Relaxed crystal structures

RbGdSe2 (R-3m), relaxed in PBE:
{"group": "R-3m", "cell": {"a": 4.294, "c": 23.963}, "sites": [["Rb", "3a", 0, 0, 0], ["Gd", "3b", 0, 0, 0.5], ["Se", "6c", 0, 0, 0.2321]]}

RbGd2CuSe4 (Cmcm), relaxed in PBE:
{"group": "Cmcm", "cell": {"a": 4.181, "b": 14.473, "c": 14.502}, "sites": [["Rb", "4c", 0, 0.1092, 0.25], ["Gd", "8f", 0, 0.366, 0.0626], ["Cu", "4c", 0, 0.837, 0.25], ["Se", "8f", 0, 0.2612, 0.6103], ["Se", "4c", 0, 0.428, 0.25], ["Se", "4a", 0, 0, 0]]}

RbGd2AsS2 (P-3m1), relaxed in PBE:
{"group": "P-3m1", "cell": {"a": 4.149, "c": 11.092}, "sites": [["Rb", "1a", 0, 0, 0], ["S", "2d", "1/3", "2/3", 0.2127], ["Gd", "2d", "2/3", "1/3", 0.343], ["As", "1b", 0, 0, 0.5]]}

RbGd2AsS2 (P63/mmc), relaxed in PBE:
{"group": "P6_3/mmc", "cell": {"a": 4.142, "c": 22.477}, "sites": [["Rb", "2a", 0, 0, 0], ["S", "4f", "1/3", "2/3", 0.1051], ["Gd", "4f", "2/3", "1/3", 0.1689], ["As", "2b", 0, 0, 0.25]]}

RbGd2SbS2 (P63/mmc), relaxed in PBE:
{"group": "P6_3/mmc", "cell": {"a": 4.244, "c": 22.83}, "sites": [["Rb", "2a", 0, 0, 0], ["S", "4f", "1/3", "2/3", 0.1029], ["Gd", "4f", "2/3", "1/3", 0.1629], ["Sb", "2b", 0, 0, 0.25]]}

Rb2Gd3AsS4 (P63/mmc), relaxed in PBE:
{"group": "P6_3/mmc", "cell": {"a": 4.138, "c": 37.83}, "sites": [["Gd", "2a", 0, 0, 0], ["S", "4f", "1/3", "2/3", 0.0391], ["Rb", "4f", "2/3", "1/3", 0.1014], ["S", "4e", 0, 0, 0.1639], ["Gd", "4f", "1/3", "2/3", 0.2018], ["As", "2d", "2/3", "1/3", 0.25]]}

RbGd2CuS4 (Cmcm), relaxed in PBE:
{"group": "Cmcm", "cell": {"a": 4.024, "b": 13.924, "c": 13.869}, "sites": [["Rb", "4c", 0, 0.1063, 0.25], ["Gd", "8f", 0, 0.3659, 0.0613], ["Cu", "4c", 0, 0.8342, 0.25], ["S", "8f", 0, 0.2591, 0.6096], ["S", "4c", 0, 0.423, 0.25], ["S", "4a", 0, 0, 0]]}

RbEuGdS3 (P3m1), relaxed in PBE:
{"group": "P3m1", "cell": {"a": 4.162, "c": 11.059}, "sites": [["Rb", "1a", 0, 0, 0], ["S", "1b", "1/3", "2/3", 0.2218], ["Gd", "1c", "2/3", "1/3", 0.3495], ["S", "1a", 0, 0, 0.4933], ["Eu", "1b", "1/3", "2/3", 0.6637], ["S", "1c", "2/3", "1/3", 0.7946]]}

Rb2Gd3AsS4 (R3m), relaxed in PBE:
{"group": "R3m", "cell": {"a": 4.136, "c": 56.786}, "sites": [["Gd", "3a", 0, 0, 0], ["S", "3a", 0, 0, 0.6927], ["Rb", "3a", 0, 0, 0.4009], ["S", "3a", 0, 0, 0.1092], ["Gd", "3a", 0, 0, 0.8012], ["As", "3a", 0, 0, 0.5], ["Gd", "3a", 0, 0, 0.8654], ["S", "3a", 0, 0, 0.224], ["Rb", "3a", 0, 0, 0.599], ["S", "3a", 0, 0, 0.3073]]}
